Relaxed crystal structures

Cu5Au2O8 (Immm), relaxed in r2SCAN:
{"group": "Immm", "cell": {"a": 6.375, "b": 6.96, "c": 8.991}, "sites": [["Cu", "2a", 0, 0, 0], ["Au", "2b", 0.5, 0, 0], ["Au", "2d", 0, 0.5, 0], ["Cu", "8k", 0.25, 0.25, 0.25], ["O", "8m", 0.2574, 0, 0.1458], ["O", "8l", 0, 0.2899, 0.148]]}

BaCaCu3O5 (Cmmm), relaxed in r2SCAN:
{"group": "Cmmm", "cell": {"a": 3.907, "b": 19.275, "c": 7.073}, "sites": [["Ba", "4i", 0, 0.395, 0], ["Ca", "4j", 0, 0.4013, 0.5], ["Cu", "4k", 0, 0, 0.2819], ["Cu", "8n", 0, 0.1988, 0.2889], ["O", "4l", 0, 0.5, 0.2778], ["O", "8n", 0, 0.1, 0.2801], ["O", "8n", 0, 0.2973, 0.28]]}

Cu3Pd4O8 (Immm), relaxed in r2SCAN:
{"group": "Immm", "cell": {"a": 6.199, "b": 6.678, "c": 9.558}, "sites": [["Cu", "2a", 0, 0, 0], ["Cu", "2b", 0.5, 0, 0], ["Cu", "2d", 0, 0.5, 0], ["Pd", "8k", 0.25, 0.25, 0.25], ["O", "8m", 0.2728, 0, 0.1324], ["O", "8l", 0, 0.2985, 0.1291]]}

Cu2Pd5O8 (Immm), relaxed in r2SCAN:
{"group": "Immm", "cell": {"a": 6.163, "b": 6.856, "c": 9.562}, "sites": [["Cu", "2a", 0, 0, 0], ["Pd", "2b", 0.5, 0, 0], ["Cu", "2d", 0, 0.5, 0], ["Pd", "8k", 0.25, 0.25, 0.25], ["O", "8m", 0.2529, 0, 0.1382], ["O", "8l", 0, 0.3052, 0.1293]]}
